Relaxed structures from a DFT study of these cases:
- an O vacancy with added 2 F near the interface of amorphous HfO2 on amorphous InGa3Zn2O8
- an O vacancy near the interface of amorphous HfO2 on amorphous InGa3Zn2O8

They can include metastable forms and reference structures, such as a clean host or a free molecule. Learned potentials proposed many of the starting structures, and made any amorphous part.

A periodic cell (F2Ga30Hf40In10O159Zn20), relaxed in r2SCAN:
261
Lattice="11 0 0 0 11 0 0 0 25.96" pbc="T T T"
Ga 0.87 4.816 0.168
O 0.632 1.304 0.377
Ga 1.814 9.314 0.534
O 4.53 5.712 0.713
O 4.29 10.97 0.661
O 0.532 8.016 0.796
O 10.273 5.8 0.946
O 3.471 8.441 0.87
Zn 4.771 1.867 0.984
In 9.726 2.433 1.089
O 7.664 9.948 1.321
Zn 7.278 0.842 1.708
O 1.839 5.447 1.659
O 7.176 5.821 1.708
Zn 7.067 7.933 1.782
In 9.754 9.789 1.811
O 1.039 10.318 1.931
Ga 1.399 1.259 2.116
O 6.229 2.595 2.132
Zn 5.721 4.538 2.093
Ga 4.513 9.746 2.081
O 3.159 1.99 2.189
Ga 0.526 6.726 2.241
O 9.011 7.74 2.316
O 9.331 0.85 2.443
O 0.595 3.004 2.385
In 3.499 6.726 2.395
Ga 8.897 5.596 2.529
O 8.913 3.704 2.59
Zn 2.631 3.809 2.686
O 5.23 8.053 2.849
O 5.76 0.046 3.001
O 1.776 7.798 3.059
O 4.229 4.889 3.367
O 3.354 10.111 3.484
Zn 7.543 2.848 3.644
O 10.613 5.782 3.56
Zn 4.044 0.962 3.708
Ga 1.535 9.588 3.68
Ga 0.171 4.053 3.876
O 10.196 9.642 3.948
O 1.165 0.719 4.036
O 8.177 6.027 4.286
In 10.066 0.766 4.473
In 9.018 7.941 4.491
Ga 6.764 10.658 4.474
O 1.924 4.18 4.596
Ga 5.395 7.891 4.721
O 7.065 8.883 4.686
O 8.017 1.028 4.916
O 3.509 6.902 4.908
O 6.518 3.602 5.046
O 10.321 2.935 5.063
Ga 3.479 5.046 5.159
O 3.699 1.871 5.309
O 1.411 9.015 5.435
Ga 7.186 5.197 5.55
O 5.93 6.502 5.771
In 1.799 1.46 5.909
O 5.958 0.215 6.023
Ga 2.72 8.017 6.138
Zn 5.063 2.858 6.201
O 4.509 8.765 6.372
O 10.804 0.355 6.518
O 9.678 7.919 6.465
Zn 10.964 9.352 6.646
Ga 7.516 1.118 6.791
Ga 10.424 3.433 6.829
O 4.078 4.514 6.84
F 2.374 10.573 7.091
O 7.982 5.16 7.236
Ga 4.886 10.373 7.211
O 10.556 5.175 7.323
O 1.045 2.699 7.362
Zn 5.689 7.309 7.452
O 9.115 2.312 7.589
O 6.38 2.363 7.561
Ga 9.132 6.608 7.625
O 2.025 7.456 7.74
O 8.369 10.736 7.784
F 4.042 0.853 7.909
Ga 9.972 0.609 8.225
Zn 0.931 5.915 8.336
O 7.453 7.594 8.296
In 7.724 3.626 8.683
O 0.29 9.856 8.673
O 5.908 10.242 8.7
Ga 4.236 4.75 8.77
O 4.564 6.705 8.896
Ga 7.549 9.371 8.897
Ga 2.1 10.325 8.922
Zn 1.813 2.738 9.041
Zn 5.428 1.701 9.199
O 10.222 6.928 9.239
O 3.77 3.019 9.256
Ga 2.878 7.445 9.45
O 3.494 9.263 9.421
O 6.043 4.665 9.566
O 2.38 5.525 9.642
O 1.944 0.814 9.914
O 9.913 1.026 10.057
O 7.185 2.085 10.096
Ga 10.717 8.707 10.053
In 6.362 6.646 10.237
O 8.956 9.338 10.197
O 8.89 4.183 10.451
O 1.4 7.943 10.602
O 6.448 8.781 10.578
Ga 4.928 9.93 10.6
Ga 9.576 5.893 10.704
O 4.874 0.751 10.781
O 1.147 3.16 10.787
Ga 8.303 0.949 11.019
Zn 0.507 0.5 11.153
In 3.327 2.012 11.231
O 8.181 6.86 11.264
Ga 1.865 4.833 11.43
Zn 7.242 3.496 11.561
O 0.007 5.358 11.696
O 3.519 4.019 11.8
Ga 7.957 8.81 11.753
O 5.053 6.69 11.868
O 0.105 9.645 11.866
In 10.277 3.169 12.036
O 7.691 10.701 12.227
O 4.44 9.38 12.294
O 8.351 2.12 12.511
Ga 1.156 8.082 12.508
Ga 4.738 5.08 12.553
O 10.966 1.311 12.832
O 2.115 6.358 12.833
O 2.771 0.938 12.91
O 6.258 4.16 12.981
Zn 5.642 8.115 13.148
O 1.248 3.737 13.368
O 10.587 7.449 13.399
O 7.552 8.268 13.438
Zn 10.367 10.431 13.471
Zn 3.464 10.236 13.609
O 9.683 4.25 13.798
Hf 0.246 5.556 13.875
Hf 7.414 0.825 14.088
Hf 1.55 1.952 14.114
O 2.11 8.647 14.074
O 4.315 5.268 14.404
Zn 8.91 7.458 14.54
O 5.722 2.041 14.69
Hf 3.183 6.943 14.714
O 8.92 10.691 14.741
O 4.907 7.991 14.949
Hf 5.756 4.033 15.045
O 0.532 10.82 15.055
O 8.465 2.158 15.339
O 6.123 10.634 15.267
O 1.659 5.694 15.369
O 3.024 2.455 15.495
O 3.309 10.598 15.509
O 7.337 5.088 15.596
O 10.073 5.982 15.617
O 0.386 2.212 15.768
Hf 9.142 4.107 15.804
Hf 9.933 0.863 16.114
Hf 4.601 1.008 16.102
Hf 1.571 9.483 16.144
O 7.949 7.885 16.172
Hf 6.169 8.873 16.411
O 2.701 7.689 16.604
O 10.998 8.135 16.703
O 5.414 3.937 17.021
O 10.96 4.142 17.053
Hf 0.691 6.234 17.084
Hf 1.827 3.009 17.151
O 5.471 7.186 17.527
O 10.118 10.398 17.506
O 5.943 1.205 17.608
O 8.442 4.281 17.713
Hf 9.137 8.507 17.742
Hf 6.855 5.642 17.795
O 9.508 1.842 17.892
O 3.493 1.888 17.889
O 4.949 9.706 17.928
O 7.495 9.715 17.892
O 2.156 10.124 17.882
O 2.19 4.84 18.014
Hf 3.689 8.084 18.428
O 1.036 1.807 18.566
O 8.236 6.857 18.683
Hf 5.279 2.846 18.793
Hf 10.055 3.654 18.894
O 10.752 5.774 18.904
O 1.653 7.52 18.979
Hf 6.402 10.936 19.212
Hf 10.06 0.424 19.261
Hf 2.666 0.514 19.313
O 6.061 4.783 19.404
O 10.136 8.443 19.544
O 3.839 6.471 19.679
O 6.917 2.095 19.787
Hf 1.781 5.628 19.92
O 4.623 0.929 19.988
O 3.244 9.422 20.088
O 8.353 10.806 20.125
O 0.77 10.793 20.172
O 0.722 3.912 20.326
O 8.845 4.527 20.252
O 4.184 3.438 20.422
Hf 9.465 6.499 20.438
O 9.842 2.092 20.471
Hf 0.969 8.776 20.511
O 6.136 9.736 20.929
O 2.357 1.611 21.133
Hf 4.748 5.316 21.165
Hf 7.631 3.235 21.279
O 0.411 6.792 21.265
O 8.054 7.679 21.312
Hf 0.552 2.299 21.529
O 2.661 5.581 21.743
Hf 8.096 9.619 21.807
Hf 4.365 9.035 21.85
O 10.263 9.472 21.927
Hf 4.213 1.997 21.985
O 6.646 4.883 21.966
O 5.298 7.168 22.015
O 2.279 8.431 22.152
O 6.232 2.119 22.492
O 9.146 5.7 22.459
O 4.218 10.949 22.511
O 8.701 2.799 22.946
O 4.247 3.954 22.889
Hf 7.244 6.654 22.933
O 0.471 3.465 23.132
Hf 1.628 6.75 23.069
O 0.423 0.917 23.221
O 7.208 8.683 23.493
O 8.662 10.748 23.494
Hf 10.652 10.138 23.738
Hf 9.644 4.372 23.878
O 3.167 1.695 24.015
O 0.303 8.183 23.954
O 4.284 8.91 23.998
Hf 7.105 2.176 24.397
O 5.798 5.931 24.446
O 3.1 6.338 24.399
O 0.312 5.77 24.509
Hf 3.922 10.846 24.549
O 6.062 0.288 24.676
Hf 1.266 2.15 24.658
O 8.477 6.522 24.723
Hf 4.142 4.454 24.773
O 1.92 10.27 24.945
O 8.028 3.898 25.075
Hf 7.487 9.939 25.149
Hf 4.645 7.436 25.319
O 5.42 2.976 25.395
Hf 10.179 7.332 25.389
O 10.671 3.467 25.521
O 2.332 3.792 25.457
O 9.589 9.39 25.515
Zn 7.187 5.455 25.807
O 8.204 1.252 25.876
O 6.299 8.35 25.956

A periodic cell (F2Ga30Hf40In10O159Zn20), relaxed in r2SCAN:
261
Lattice="11 0 0 0 11 0 0 0 25.96" pbc="T T T"
O 6.278 8.424 0.02
Ga 0.886 4.858 0.169
O 0.633 1.327 0.361
O 4.338 0.001 0.646
Ga 1.839 9.388 0.57
O 4.548 5.753 0.721
Zn 4.849 1.904 0.938
O 10.321 5.874 0.934
O 0.439 8.194 0.869
O 3.475 8.478 0.894
In 9.79 2.441 1.084
O 7.781 9.964 1.28
O 1.862 5.548 1.64
Zn 7.362 0.852 1.683
O 7.206 5.84 1.705
Zn 7.112 7.992 1.767
In 9.852 9.815 1.802
O 1.144 10.421 1.977
Ga 1.461 1.315 2.096
O 3.199 2.058 2.059
O 6.316 2.639 2.128
Zn 5.728 4.565 2.071
Ga 4.541 9.779 2.066
Ga 0.57 6.824 2.247
O 0.664 3.076 2.319
O 9.023 7.768 2.343
O 9.399 0.885 2.482
Ga 8.925 5.706 2.522
In 3.52 6.775 2.473
O 9.085 3.795 2.63
Zn 2.64 3.855 2.626
O 5.868 0.044 2.906
O 5.263 8.091 2.862
O 1.816 7.921 3.052
O 4.221 4.91 3.326
O 3.443 10.24 3.495
Zn 4.215 1.071 3.577
Zn 7.671 2.869 3.609
O 10.663 5.877 3.563
Ga 1.619 9.692 3.748
Ga 0.022 4.067 3.771
O 10.358 9.648 3.922
O 1.258 0.87 4.082
O 8.236 6.082 4.313
Ga 6.827 10.664 4.411
In 9.163 7.962 4.506
In 10.163 0.745 4.562
O 1.834 4.111 4.607
Ga 5.564 7.941 4.698
O 7.198 8.905 4.658
O 3.938 2.458 4.792
O 8.071 0.983 4.916
O 3.319 6.766 4.915
O 10.288 2.935 5.03
O 6.759 3.562 5.101
Ga 3.489 4.957 5.128
Ga 7.246 5.226 5.548
O 1.553 9.165 5.527
In 2.071 2.128 5.585
O 5.853 6.417 5.652
O 5.872 0.253 5.863
Zn 5.191 2.904 6.131
Ga 2.734 7.954 6.156
O 4.583 8.7 6.197
O 9.724 7.912 6.498
O 10.639 0.242 6.597
Ga 7.442 1.104 6.725
Zn 0.053 9.331 6.725
Ga 10.388 3.397 6.807
O 4.039 4.424 6.842
F 3.577 1.044 6.974
Ga 4.658 10.439 6.974
O 1.044 2.697 7.272
O 10.475 5.144 7.284
O 7.868 5.211 7.309
Zn 5.582 7.218 7.364
O 6.301 2.291 7.569
O 9.054 2.317 7.572
Ga 9.063 6.625 7.63
F 2.865 9.908 7.562
O 2.029 7.363 7.769
O 8.173 10.78 7.851
Ga 9.836 0.589 8.22
O 7.308 7.655 8.217
Zn 0.884 5.85 8.271
O 5.597 10.364 8.536
In 7.648 3.574 8.676
O 0.302 9.725 8.731
Ga 4.187 4.595 8.772
O 4.516 6.597 8.85
Ga 7.299 9.425 8.846
Zn 1.787 2.521 8.964
Zn 5.404 1.435 9.137
O 3.755 2.817 9.194
O 10.109 6.85 9.225
Ga 2.067 10.035 9.213
Ga 2.822 7.264 9.519
O 5.975 4.58 9.617
O 2.335 5.388 9.623
O 1.95 0.679 9.921
O 9.859 0.984 10.045
Ga 10.579 8.614 10.045
O 3.379 9.01 9.971
O 7.117 1.986 10.066
O 8.846 9.312 10.138
In 6.273 6.627 10.162
O 8.812 4.108 10.449
O 6.36 8.832 10.483
O 1.208 7.752 10.599
O 1.126 3.027 10.731
Ga 9.493 5.818 10.694
O 4.812 0.671 10.804
Ga 4.831 9.856 10.833
Ga 8.248 0.883 11.01
Zn 0.454 0.47 11.131
In 3.283 1.96 11.215
O 8.085 6.823 11.181
Ga 1.798 4.7 11.416
Zn 7.112 3.411 11.508
O 3.515 3.983 11.721
O 10.935 5.244 11.672
Ga 7.891 8.774 11.699
O 5.023 6.696 11.861
O 0.058 9.599 11.856
In 10.188 3.11 12.007
O 7.653 10.642 12.229
O 8.265 2.073 12.495
Ga 4.69 5.065 12.523
Ga 1.089 8.011 12.486
O 4.685 9.46 12.588
O 10.901 1.277 12.812
O 2.079 6.296 12.823
O 2.711 0.867 12.898
O 6.216 4.146 12.955
O 1.261 3.686 13.3
Zn 5.701 7.976 13.259
O 10.552 7.357 13.384
O 7.598 8.192 13.4
Zn 10.33 10.391 13.456
Zn 3.403 10.199 13.676
O 9.682 4.167 13.814
Hf 0.234 5.483 13.862
O 2.075 8.606 14.048
Hf 7.364 0.776 14.08
Hf 1.495 1.899 14.091
O 4.29 5.232 14.381
Zn 8.903 7.383 14.558
O 5.676 2.013 14.687
Hf 3.146 6.904 14.71
O 8.893 10.657 14.729
Hf 5.756 4.011 15.02
O 4.895 7.899 15.015
O 0.527 10.828 15.042
O 8.405 2.114 15.334
O 6.095 10.605 15.288
O 1.647 5.633 15.365
O 2.956 2.382 15.489
O 7.35 5.043 15.581
O 10.069 5.921 15.614
O 3.271 10.55 15.57
O 0.293 2.252 15.715
Hf 9.15 4.037 15.818
Hf 9.901 0.844 16.089
Hf 4.579 0.972 16.113
O 7.925 7.841 16.18
Hf 1.527 9.464 16.167
Hf 6.15 8.854 16.433
O 2.657 7.662 16.6
O 10.963 8.096 16.69
O 5.401 3.953 17.006
Hf 1.801 2.988 17.135
O 10.959 4.124 17.084
Hf 0.682 6.204 17.078
O 10.135 10.378 17.478
O 5.941 1.217 17.595
O 5.466 7.192 17.577
O 8.439 4.276 17.726
Hf 9.124 8.491 17.739
Hf 6.858 5.638 17.778
O 9.5 1.837 17.866
O 3.486 1.884 17.885
O 4.927 9.726 17.916
O 7.491 9.71 17.882
O 2.12 10.072 17.914
O 2.189 4.816 18.01
Hf 3.672 8.084 18.427
O 1.028 1.756 18.529
O 8.242 6.848 18.689
Hf 5.274 2.856 18.777
Hf 10.048 3.652 18.909
O 10.755 5.77 18.914
O 1.651 7.512 18.985
Hf 10.083 0.422 19.228
Hf 6.411 10.954 19.199
Hf 2.682 0.497 19.311
O 6.083 4.778 19.4
O 10.139 8.449 19.535
O 3.831 6.461 19.668
O 6.919 2.107 19.773
Hf 1.785 5.618 19.916
O 4.635 0.937 19.977
O 3.261 9.428 20.085
O 8.369 10.815 20.098
O 0.774 10.805 20.194
O 0.738 3.889 20.313
O 8.87 4.54 20.288
O 9.863 2.081 20.442
O 4.197 3.45 20.421
Hf 9.469 6.517 20.449
Hf 0.973 8.779 20.504
O 6.143 9.755 20.905
O 2.379 1.607 21.113
Hf 4.753 5.333 21.161
Hf 7.605 3.263 21.265
O 0.416 6.798 21.271
O 8.053 7.697 21.309
Hf 0.567 2.269 21.509
O 2.666 5.589 21.74
Hf 8.099 9.643 21.785
Hf 4.383 9.055 21.854
O 10.267 9.455 21.924
Hf 4.224 2.018 21.985
O 6.651 4.917 21.966
O 5.297 7.188 22.002
O 2.296 8.448 22.136
O 6.239 2.15 22.49
O 9.146 5.753 22.504
O 4.253 10.974 22.513
O 8.723 2.806 22.902
O 4.261 3.982 22.89
Hf 7.24 6.693 22.945
O 0.506 3.462 23.105
Hf 1.651 6.773 23.065
O 0.451 0.931 23.219
O 7.16 8.737 23.457
O 8.669 10.781 23.456
Hf 10.667 10.154 23.718
Hf 9.701 4.358 23.823
O 3.197 1.725 24.008
O 0.377 8.224 23.977
O 4.287 8.931 24.003
Hf 7.143 2.219 24.381
O 3.115 6.365 24.402
O 0.318 5.799 24.488
O 5.809 5.979 24.452
Hf 3.954 10.869 24.551
O 6.113 0.338 24.688
Hf 1.297 2.172 24.652
Hf 4.16 4.492 24.771
O 8.443 6.715 24.762
O 8.053 3.986 24.993
O 1.964 10.323 24.969
Hf 7.516 9.947 25.116
Hf 4.643 7.465 25.35
O 5.469 3.031 25.383
Hf 10.204 7.372 25.376
O 9.61 9.438 25.446
O 10.692 3.509 25.507
O 2.345 3.831 25.452
Zn 7.229 5.515 25.794
O 8.258 1.348 25.88

A periodic cell (F2Ga30Hf40In10O159Zn20), relaxed in r2SCAN:
261
Lattice="11 0 0 0 11 0 0 0 25.96" pbc="T T T"
O 6.299 8.445 0.06
O 0.985 1.258 0.227
Ga 0.81 4.776 0.276
Ga 1.763 9.333 0.514
O 4.15 0.038 0.62
O 4.479 5.772 0.698
O 0.551 7.965 0.767
Zn 4.506 1.989 0.919
In 9.352 2.595 0.942
O 3.43 8.483 0.885
O 10.2 5.793 0.989
O 7.683 10.075 1.421
Zn 6.938 0.88 1.624
O 1.813 5.558 1.675
O 7.105 5.898 1.688
In 9.771 9.918 1.794
Zn 7.016 8.089 1.883
O 1.023 10.296 1.926
O 6.107 2.677 2.047
Zn 5.628 4.624 2.027
Ga 1.027 1.32 2.074
Ga 4.343 9.793 2.076
O 10.034 1.035 2.207
O 2.994 2.083 2.206
O 0.578 3.241 2.24
Ga 0.476 6.775 2.281
O 8.995 7.812 2.313
Ga 8.792 5.804 2.514
In 3.434 6.796 2.452
O 8.876 3.81 2.683
Zn 2.492 3.913 2.692
O 5.562 0.073 2.892
O 5.132 8.116 2.867
O 1.681 7.855 3.154
O 4.197 4.94 3.317
Zn 3.89 1.053 3.536
O 3.235 10.18 3.539
Zn 7.346 2.888 3.617
Ga 10.61 4.007 3.589
O 10.536 5.841 3.6
Ga 1.407 9.655 3.736
O 10.198 9.706 3.926
O 7.99 1.065 4
O 1.071 0.85 4.075
Ga 6.787 10.73 4.239
O 8.071 6.157 4.271
In 9.01 8.025 4.537
O 7.069 8.957 4.465
In 9.973 0.775 4.553
O 2.071 4.084 4.672
Ga 5.377 8.031 4.734
O 3.434 6.854 4.904
O 6.373 3.768 4.98
O 10.38 2.947 5.076
Ga 3.609 5.047 5.147
O 3.745 1.542 5.456
In 1.756 2.221 5.49
O 1.345 9.166 5.546
Ga 7.101 5.331 5.565
O 5.948 0.331 5.74
O 5.903 6.696 5.875
O 4.274 9.021 5.999
Ga 2.63 8.012 6.064
Zn 5.233 2.785 6.208
Ga 4.163 10.844 6.171
O 9.577 7.968 6.538
O 10.062 0.167 6.636
Ga 10.398 3.589 6.84
O 4.15 4.394 6.792
Zn 10.896 9.395 6.794
O 8.122 5.018 7.079
O 10.71 5.332 7.169
F 2.449 10.918 7.164
O 0.968 2.663 7.305
Ga 6.674 0.263 7.461
Zn 5.804 7.683 7.518
O 6.657 9.4 7.524
O 6.376 2.142 7.626
Ga 9.21 6.511 7.621
O 2.127 7.475 7.743
O 9.264 2.597 7.835
F 4.715 0.181 7.985
Ga 9.677 0.868 8.301
Zn 1.01 5.955 8.363
O 7.661 7.213 8.539
In 7.662 3.608 8.66
Ga 4.205 4.736 8.693
O 0.476 9.719 8.703
O 8.017 0.073 8.784
O 4.659 6.739 8.811
Ga 2.232 10.265 8.923
Zn 1.757 2.596 8.973
Ga 7.773 9.089 8.958
O 3.707 2.939 9.134
Zn 5.37 1.937 9.333
O 10.355 6.826 9.283
Ga 3.01 7.424 9.438
O 5.962 4.598 9.457
O 3.612 9.233 9.522
O 2.497 5.481 9.591
O 1.998 0.751 9.919
Ga 10.895 8.589 10.067
O 9.947 1.11 10.163
O 7.096 2.231 10.231
In 6.397 6.543 10.197
O 9.132 9.139 10.273
O 6.474 8.864 10.401
O 8.883 4.196 10.484
O 1.548 7.841 10.642
O 4.876 0.68 10.712
O 1.217 3.111 10.747
Ga 9.588 5.89 10.749
Ga 4.913 9.873 10.776
Ga 8.197 0.9 10.897
Zn 0.517 0.4 11.111
In 3.293 1.957 11.218
O 8.154 6.805 11.349
Ga 1.922 4.783 11.401
Zn 7.379 3.526 11.697
O 3.607 3.981 11.703
O 0.062 5.289 11.675
O 5.12 6.667 11.847
Ga 7.98 8.767 11.754
In 10.313 3.062 11.944
O 0.247 9.59 11.89
O 7.655 10.649 12.154
O 4.566 9.323 12.447
O 8.39 2.014 12.511
Ga 4.765 5.053 12.54
Ga 1.239 8.02 12.532
O 0.084 1.272 12.82
O 2.183 6.301 12.845
O 2.901 0.911 12.957
O 6.291 4.173 13.029
Zn 5.736 7.98 13.233
O 1.364 3.703 13.328
O 10.646 7.377 13.37
O 7.616 8.276 13.463
Zn 10.454 10.408 13.454
Zn 3.512 10.19 13.693
O 9.753 4.145 13.768
Hf 0.29 5.475 13.841
Hf 7.462 0.788 14.048
Hf 1.627 1.934 14.105
O 2.162 8.6 14.106
O 4.311 5.217 14.381
Zn 8.979 7.44 14.548
O 5.775 2.005 14.694
Hf 3.203 6.888 14.745
O 8.977 10.672 14.692
O 4.943 7.912 14.995
Hf 5.739 3.989 15.062
O 0.564 10.763 15.07
O 8.507 2.12 15.329
O 6.148 10.595 15.283
O 1.673 5.636 15.368
O 3.099 2.456 15.502
O 7.327 5.052 15.589
O 10.081 5.941 15.569
O 3.33 10.568 15.57
O 0.464 2.159 15.761
Hf 9.13 4.087 15.769
Hf 9.976 0.837 16.097
Hf 4.646 0.976 16.111
O 7.973 7.874 16.17
Hf 1.584 9.436 16.17
Hf 6.192 8.849 16.44
O 2.708 7.64 16.626
O 0 8.092 16.7
O 10.956 4.104 17.027
Hf 1.855 2.987 17.147
O 5.422 3.928 17.051
Hf 0.685 6.186 17.066
O 10.127 10.373 17.5
O 5.96 1.185 17.631
O 5.486 7.16 17.56
O 8.446 4.257 17.693
Hf 6.852 5.606 17.812
Hf 9.148 8.485 17.75
O 9.525 1.813 17.882
O 3.503 1.863 17.895
O 7.507 9.688 17.921
O 2.167 10.076 17.908
O 2.183 4.827 18.007
O 4.966 9.681 17.964
Hf 3.693 8.063 18.444
O 1.048 1.784 18.555
O 8.236 6.835 18.687
Hf 5.278 2.824 18.814
Hf 10.048 3.634 18.87
O 10.743 5.763 18.883
O 1.658 7.508 18.995
Hf 6.402 10.914 19.238
Hf 10.058 0.402 19.258
Hf 2.658 0.502 19.314
O 6.088 4.747 19.441
O 10.139 8.435 19.552
O 3.837 6.441 19.683
O 6.911 2.078 19.814
Hf 1.775 5.62 19.918
O 4.615 0.919 20
O 3.244 9.394 20.108
O 8.355 10.793 20.137
O 8.842 4.51 20.238
O 0.772 10.776 20.159
O 0.713 3.903 20.286
O 4.165 3.44 20.421
Hf 9.463 6.488 20.429
O 9.824 2.077 20.474
Hf 0.975 8.766 20.518
O 6.143 9.747 20.982
O 2.33 1.621 21.118
Hf 4.729 5.31 21.183
Hf 7.61 3.261 21.279
O 0.4 6.782 21.259
O 8.069 7.694 21.317
Hf 0.523 2.32 21.516
O 2.635 5.586 21.752
Hf 8.12 9.632 21.836
Hf 4.359 9.028 21.859
O 10.272 9.512 21.929
Hf 4.176 1.992 21.979
O 6.627 4.886 21.999
O 5.313 7.17 22.011
O 2.254 8.425 22.183
O 9.139 5.687 22.432
O 6.186 2.118 22.488
O 4.158 10.941 22.494
O 4.223 3.981 22.888
Hf 7.252 6.665 22.919
O 8.58 2.88 23.028
O 0.371 3.547 23.073
Hf 1.584 6.743 23.084
O 0.417 0.954 23.205
O 8.676 10.772 23.522
O 7.288 8.665 23.556
Hf 10.684 10.152 23.747
Hf 9.618 4.418 23.922
O 0.186 8.137 23.916
O 3.168 1.713 23.969
O 4.334 8.923 23.999
Hf 6.98 2.184 24.391
O 3.115 6.416 24.375
O 5.815 5.977 24.468
Hf 3.831 10.834 24.526
Hf 1.286 2.236 24.601
O 0.299 5.764 24.586
O 6.016 0.295 24.656
O 8.508 6.363 24.704
Hf 4.093 4.547 24.754
O 1.866 10.109 24.827
Hf 7.49 9.994 25.176
O 8.087 3.775 25.336
O 5.351 3.025 25.368
Hf 10.143 7.341 25.416
Hf 4.668 7.482 25.358
O 10.668 3.411 25.529
O 2.318 3.873 25.456
O 9.585 9.413 25.552
Zn 7.167 5.422 25.812
O 8.058 1.189 25.894
